Relaxed surfaces of MgZrNa2S4 (P2/m)

Miller indices refer to the conventional cell with roughly a = 6.5 Å, b = 3.7 Å, c = 7.0 Å, beta = 107.9°. A slab's termination, or an adsorbate's site, needn't be the most stable one. Unless it was free, the lattice is the bulk crystal's, which may come from another functional.

A (111) slab (4 Mg, 8 Na, 16 S and 4 Zr atoms), relaxed in r2SCAN:
32
Lattice="7.5249 0 0 0.0153 7.8714 0 0 0 23.4054" pbc="T T F"
S 3.817 3.487 7.356
S 7.498 3.622 7.506
Na 1.876 5.746 7.481
S 7.486 0.121 7.618
Na 5.672 5.763 7.583
S 3.807 0.053 7.754
Mg 1.859 1.89 7.859
Zr 5.725 1.951 7.87
S 1.918 1.773 10.343
S 5.615 1.837 10.314
Na 0.023 3.972 10.293
Na 3.752 3.958 10.262
Zr 3.733 7.806 10.27
Mg 0.027 7.865 10.315
S 1.908 6.061 10.443
S 5.629 6.131 10.452
S 3.743 0.008 12.963
S 0.037 7.809 12.954
Na 1.899 2.111 13.144
Na 5.628 2.096 13.112
S 0.036 4.232 13.092
S 3.733 4.295 13.062
Zr 1.933 6.134 13.135
Mg 5.639 6.075 13.09
Zr 7.451 4.118 15.535
Mg 3.792 4.179 15.547
S 1.844 6.016 15.652
Na 7.504 0.306 15.822
S 5.689 5.948 15.788
Na 3.775 0.323 15.925
S 5.677 2.447 15.899
S 1.833 2.582 16.05
